Relaxed surfaces of Pd16Se7 (I-43m)

Miller indices refer to the conventional cell with roughly a = 9.2 Å. A slab's termination, or an adsorbate's site, needn't be the most stable one. Unless it was free, the lattice is the bulk crystal's, which may come from another functional.

A (110) slab (32 Pd and 14 Se atoms), relaxed in r2SCAN with the first 19 atoms held:
46
Lattice="8.0159 0 0 -2.672 7.5575 0 0 0 25.7456" pbc="T T F"
Pd 0.666 0.942 10.43
Pd 3.923 0.938 10.436
Pd -0.423 4.011 10.436
Se 2.399 0 12.061
Pd 6.018 0 12.061
Se -0.8 2.262 12.061
Pd 4.94 3.073 12.061
Se 2.672 3.779 12.061
Pd -2.006 5.674 12.061
Pd 1.251 5.682 12.061
Pd 0.666 0.942 13.692
Pd 3.923 0.938 13.685
Pd -0.423 4.011 13.685
Se 4.544 6.427 14.019
Pd 2.249 3.18 14.32
Pd 4.921 4.145 14.722
Pd 2.268 6.021 14.722
Se 5.344 1.889 15.333
Se 0 5.668 15.333
Se 5.42 3.182 7.217
Se 1.193 6.171 7.217
Se 1.728 2.444 7.546
Pd 3.22 4.554 7.502
Pd 5.06 0.831 7.988
Pd -0.903 5.047 7.988
Pd 4.921 6.96 8.095
Pd 2.29 0.219 8.271
Pd -0.557 2.232 8.271
Pd 4.996 3.925 9.505
Pd 2.035 6.018 9.505
Pd 2.192 3.099 9.81
Se 4.388 6.205 10.224
Pd 2.271 0.402 15.887
Pd -0.378 2.275 15.887
Pd 4.996 7.065 16.39
Se 1.92 2.715 16.645
Pd 5.011 0.146 16.982
Pd -1.533 4.773 16.982
Pd 3.373 4.77 17.037
Pd 3.577 2.036 18.24
Pd 0.728 4.051 18.24
Pd 6.67 2.073 18.409
Pd -0.269 6.979 18.409
Se 0.151 0.214 18.643
Se 5.089 3.887 18.75
Se 1.968 6.093 18.75

A (110) slab (64 Pd and 28 Se atoms), relaxed in r2SCAN with the first 36 atoms held:
92
Lattice="8.0159 0 0 -2.672 15.115 0 0 0 27.3765" pbc="T T F"
Se 2.399 0 12.061
Pd 6.018 0 12.061
Pd 0.666 1.883 12.061
Pd 3.923 1.876 12.061
Se 5.344 3.779 12.061
Pd -0.404 4.484 12.061
Se 1.872 5.296 12.061
Pd 0.674 7.557 12.061
Se 5.071 7.557 12.061
Pd -1.421 9.433 12.061
Pd 3.338 9.441 12.061
Se 0 11.336 12.061
Pd 2.268 12.042 12.061
Se 4.544 12.853 12.061
Pd 2.249 3.547 13.685
Pd 3.338 6.616 13.692
Pd 6.595 6.62 13.685
Pd 4.921 11.104 13.685
Pd -2.006 14.173 13.692
Pd 1.251 14.177 13.685
Se 7.216 1.131 14.019
Se 1.872 8.688 14.019
Pd 4.921 4.377 14.32
Pd -0.423 11.935 14.32
Pd 4.94 1.537 14.722
Pd -0.423 3.412 14.722
Pd -0.404 9.094 14.722
Pd 2.249 10.97 14.722
Se 2.672 1.889 15.333
Se 0 5.668 15.333
Se 5.344 9.447 15.333
Se 2.672 13.226 15.333
Pd 2.268 5.315 15.944
Pd 4.921 7.191 15.944
Pd 4.94 12.873 15.944
Pd -0.423 14.748 15.944
Se 0.035 4.602 6.976
Se 4.232 5.424 7.468
Se -0.691 12.414 7.474
Pd 5.891 3.602 7.569
Pd 2.298 3.98 7.699
Pd 0.225 2.026 7.821
Pd -0.461 6.718 8.104
Pd 2.173 6.697 8.19
Pd 5.043 12.544 8.196
Pd -0.992 14.691 8.193
Se 4.667 9.888 8.38
Se 2.636 1.726 8.641
Pd 4.893 7.461 8.566
Se 2.635 13.05 8.607
Pd 4.098 14.979 8.924
Pd -1.1 9.197 9.275
Pd -0.252 4.292 9.444
Pd 4.866 1.836 9.499
Pd 2.224 10.775 9.478
Se 1.24 8.499 9.626
Pd -0.318 11.879 9.763
Pd 4.688 4.718 9.855
Se 7.207 1.928 10.034
Pd 1.237 14.184 10.283
Pd 2.276 3.45 10.436
Pd 4.941 11.044 10.485
Pd 6.61 6.586 10.556
Pd -1.95 14.027 10.577
Pd 3.184 6.916 10.67
Pd 2.348 8.023 16.409
Pd 7.772 0.51 16.454
Se -0.801 12.396 16.639
Pd 6.115 2.801 16.787
Se 4.637 4.855 16.827
Pd 1.068 2.947 16.863
Pd -0.443 7.497 16.909
Pd 3.895 10.364 17.002
Pd 2.515 15.098 17.128
Pd 0.762 10.137 17.175
Pd 3.654 2.366 17.549
Pd 1.362 12.778 17.597
Pd -0.587 4.874 17.787
Pd -1.85 11.021 18.304
Pd 5.123 8.304 18.42
Pd 4.085 13.12 18.497
Pd 2.594 4.906 18.611
Pd 0.045 15.088 18.6
Se 2.953 7.318 18.66
Se -2.361 14.992 18.793
Se -0.6 8.92 18.908
Se 2.655 11.177 18.866
Pd 7.259 2.057 19.053
Se 4.906 1.197 19.259
Pd 0.684 6.828 19.322
Pd 1.834 2.364 19.468
Se 0.451 4.312 19.903

A (111) slab (64 Pd and 28 Se atoms), relaxed in r2SCAN with the first 39 atoms held:
92
Lattice="13.0899 0 0 6.545 11.3362 0 0 0 24.3917" pbc="T T F"
Se 13.09 2.262 10.434
Se 8.504 10.205 10.434
Se 17.676 10.205 10.434
Pd 3.884 2.242 10.829
Pd 9.206 2.242 10.829
Pd 11.466 4.011 10.81
Pd 14.714 4.011 10.81
Pd 6.545 6.852 10.829
Pd 9.206 7.924 10.81
Pd 16.974 7.924 10.81
Pd 10.831 10.738 10.81
Pd 15.349 10.738 10.81
Se 13.09 7.557 10.96
Se 6.545 0 11.233
Se 3.272 5.668 11.233
Se 9.817 5.668 11.233
Pd 1.631 0.942 11.899
Pd 11.459 0.942 11.899
Pd 6.545 3.779 11.908
Pd 6.545 9.453 11.899
Pd 13.09 5.682 12.484
Pd 11.466 8.495 12.484
Pd 14.714 8.495 12.484
Se 4.586 2.648 13.106
Se 8.504 2.648 13.106
Se 6.545 6.041 13.106
Pd 3.884 0.367 13.482
Pd 9.206 0.367 13.482
Pd 2.259 3.18 13.482
Pd 10.831 3.18 13.482
Pd 10.429 6.021 13.501
Pd 15.751 6.021 13.501
Pd 4.921 7.79 13.482
Pd 8.169 7.79 13.482
Pd 13.09 10.631 13.501
Se 0 0 13.632
Se 13.09 3.779 13.905
Se 9.817 9.447 13.905
Se 16.362 9.447 13.905
Pd 11.642 0.808 7.604
Pd 1.416 0.855 7.606
Pd 6.576 9.681 7.605
Se 11.128 6.445 7.705
Se 15.033 6.411 7.691
Se 13.107 9.811 7.688
Pd 13.062 3.106 8.215
Pd 9.244 9.808 8.211
Pd 16.965 9.767 8.209
Pd 4.986 0.166 8.298
Pd 8.136 0.169 8.3
Se 6.547 3.778 8.258
Pd 2.625 4.199 8.292
Pd 10.442 4.235 8.3
Pd 4.194 6.937 8.298
Pd 8.868 6.958 8.299
Se 3.37 1.926 8.411
Se 9.733 1.95 8.425
Se 6.527 7.457 8.425
Pd 13.081 5.743 9.14
Pd 11.518 8.475 9.141
Pd 14.669 8.46 9.129
Pd 13.087 0.001 9.618
Pd 6.558 1.949 9.826
Pd 4.953 4.692 9.818
Pd 8.122 4.701 9.834
Pd 8.188 4.778 14.629
Pd 5.055 4.724 14.745
Pd 13.43 7.196 14.731
Pd 6.632 2.132 14.766
Pd 1.705 0.994 14.961
Pd 11.394 0.984 14.986
Pd 6.626 9.418 15.085
Pd 10.966 7.994 15.503
Pd 11.886 5.197 15.589
Pd 14.662 9.383 15.574
Se 15.155 5.85 15.885
Se 12.372 10.043 15.912
Pd 4.176 7.023 15.999
Pd 8.563 0.697 16.081
Pd 8.193 7.369 16.149
Pd 4.456 0.805 16.175
Pd 13.176 2.802 16.163
Pd 10.068 3.108 16.189
Pd 2.824 3.404 16.173
Pd 9.142 10.081 16.21
Pd 17.256 9.877 16.381
Se 9.702 5.531 16.515
Se 5.289 3.109 16.586
Pd 13.034 0.106 17.045
Se 6.015 8.167 17.059
Se 10.632 0.905 17.332
Se 2.209 1.104 17.385

A (321) slab (80 Pd and 35 Se atoms), relaxed in r2SCAN with the first 41 atoms held:
115
Lattice="8.0159 0 0 -2.672 19.9952 0 0 0 26.3209" pbc="T T F"
Se 7.216 2.575 10.981
Pd 7.593 0.189 11.064
Pd -0.423 15.17 11.082
Pd 2.249 16.214 11.146
Se 2.672 7.855 11.225
Pd 1.251 12.844 11.216
Pd 6.01 12.849 11.221
Se 5.344 17.853 11.225
Pd 4.94 7.188 11.456
Se -0.8 6.422 11.721
Pd 2.249 19.404 11.76
Pd 2.249 0.402 12.088
Se 4.544 10.998 12.209
Se 2.399 4.285 12.462
Pd 6.018 4.285 12.462
Se 2.672 14.282 12.462
Pd -0.423 8.606 12.684
Pd 4.94 14.816 12.923
Pd 2.268 10.845 13.005
Pd 0.666 2.505 13.078
Pd 3.923 2.512 13.075
Pd 0.666 17.495 13.086
Pd 3.923 17.493 13.093
Pd -0.423 13.043 13.537
Se -0.8 15.429 13.454
Pd 2.249 8.029 13.555
Pd 4.921 9.073 13.619
Se 5.344 0.714 13.698
Pd 0.666 5.708 13.694
Pd 3.923 5.703 13.689
Se 0 10.712 13.698
Pd 7.612 0.047 13.929
Pd 4.921 12.263 14.233
Se -0.8 19.276 14.195
Pd 2.249 13.256 14.561
Se 7.216 3.857 14.683
Se 5.344 7.141 14.935
Pd -1.997 17.139 14.935
Se 2.399 17.139 14.935
Pd 2.249 1.465 15.157
Pd -0.404 7.675 15.397
Se 4.843 18.761 7.22
Se 1.654 5.223 7.323
Pd 5.672 15.014 7.699
Pd 4.201 2.144 8.008
Se 5.835 8.903 8.137
Se 1.409 9.176 8.148
Pd -1.39 17.498 8.21
Se 5.202 4.333 8.256
Pd -0.548 5.306 8.253
Pd 1.505 11.684 8.325
Pd 0.538 19.547 8.286
Pd 3.603 16.948 8.354
Pd 0.671 0.453 8.5
Pd 5.541 11.397 8.533
Pd 6.964 2.555 8.574
Pd 1.747 3.205 8.616
Se -0.114 15.438 8.625
Pd 3.308 19.945 8.736
Pd 4.999 6.674 8.791
Pd 2.075 14.437 8.967
Se 4.338 13.576 9.081
Pd 3.61 9.075 9.19
Pd 2.163 6.48 9.299
Pd -0.361 7.735 9.44
Se 1.936 18.14 9.688
Se 2.587 1.318 9.843
Se -0.344 11.577 9.89
Pd 3.365 11.597 10.192
Pd 4.917 15.644 10.311
Pd 3.845 4.513 10.382
Pd 4.886 1.924 10.625
Pd 0.622 4.627 10.635
Pd 5.961 9.643 10.643
Pd 1.186 9.733 10.636
Pd -0.349 17.952 10.673
Pd 4.877 3.684 15.475
Pd 3.92 15.307 15.503
Pd 0.601 15.519 15.509
Pd -1.361 10.375 15.63
Pd 2.25 5.887 15.937
Pd 2.574 10.934 15.887
Pd 7.528 1.778 16.008
Se 2.065 8.311 15.972
Pd 0.634 18.53 16.016
Pd 4.872 0.821 16.052
Se 5.481 13.57 16.142
Pd 3.98 18.65 16.073
Pd -0.094 13.012 16.228
Se 2.611 3.549 16.307
Pd 4.43 8.909 16.532
Pd -0.368 5.145 16.655
Pd 4.986 6.038 17.079
Pd 0.604 9.643 17.361
Pd 4.782 11.665 17.387
Se -0.896 16.495 17.45
Se 0.011 0.017 17.626
Pd 2.383 0.393 17.835
Se 1.745 12.351 17.752
Pd 4.72 16.659 17.793
Pd 5.965 3.06 17.907
Pd 0.911 2.942 17.967
Pd 3.515 14.086 18.014
Pd 0.947 14.894 18.143
Pd -0.87 7.386 18.155
Se 6.214 9.66 18.19
Pd -1.776 14.307 18.312
Se 4.665 0.981 18.474
Pd 2.691 5.063 18.468
Pd -0.626 11.811 18.514
Pd 0.829 17.796 18.551
Pd 3.253 18.889 18.631
Se 0.32 5.272 18.965
Se 2.746 16.322 19.142
Se 4.991 4.864 19.169

A (211) slab (48 Pd and 21 Se atoms), relaxed in r2SCAN with the first 28 atoms held:
69
Lattice="8.0159 0 0 0 13.0899 0 0 0 27.133" pbc="T T F"
Se 4.544 1.959 11.305
Se 4.544 11.131 11.305
Pd 7.612 6.545 11.73
Pd 4.921 4.286 11.837
Pd 4.921 8.804 11.837
Pd 3.346 0 12.436
Se 7.743 0 12.436
Se 5.344 6.545 12.436
Pd 2.249 4.921 12.668
Pd 2.249 8.169 12.668
Pd 7.593 3.884 12.802
Pd 7.593 9.206 12.802
Pd 1.251 1.624 13.373
Pd 6.01 1.631 13.377
Pd 1.251 11.466 13.373
Pd 6.01 11.459 13.377
Se 2.672 3.272 14.325
Pd 0.666 6.545 14.331
Pd 3.923 6.545 14.339
Se 2.672 9.817 14.325
Se 4.544 0 14.697
Pd 4.94 3.884 14.678
Pd 4.94 9.206 14.678
Se 7.216 4.586 15.083
Se 7.216 8.504 15.083
Pd 2.268 0 15.509
Pd 7.593 2.259 15.616
Pd 7.593 10.831 15.616
Se 7.273 0 7.204
Pd 5.041 0 8.152
Se 2.719 0 8.469
Pd 2.164 2.293 8.483
Se 4.87 6.545 8.482
Pd 2.164 10.797 8.483
Pd 7.529 1.614 8.965
Pd 7.529 11.476 8.965
Pd 4.903 2.67 9.068
Pd 4.903 10.42 9.068
Pd 6.411 5.053 9.618
Pd 6.411 8.037 9.618
Pd 3.391 5 9.672
Pd 3.391 8.09 9.672
Se 7.982 3.405 10.448
Se 7.982 9.685 10.448
Pd 1.294 0 10.455
Pd 5.985 0 10.64
Se 1.856 6.545 10.855
Pd 2.227 2.723 11.042
Pd 2.227 10.367 11.042
Pd 6.101 6.545 16.146
Se 7.983 0 16.246
Pd 4.981 1.753 16.378
Pd 4.981 11.337 16.378
Se 2.789 6.545 16.536
Pd 2.367 2.718 16.637
Pd 2.367 10.372 16.637
Pd 0.809 5.047 16.824
Pd 0.809 8.042 16.824
Pd 4.256 4.721 17.173
Pd 4.256 8.369 17.173
Pd 3.507 0 17.982
Pd 6.246 0 17.965
Pd 8.011 2.674 18.237
Pd 8.011 10.416 18.237
Se 5.668 3.09 18.276
Se 5.668 10 18.276
Pd 0.822 0 18.573
Se 2.276 1.957 18.927
Se 2.276 11.133 18.927
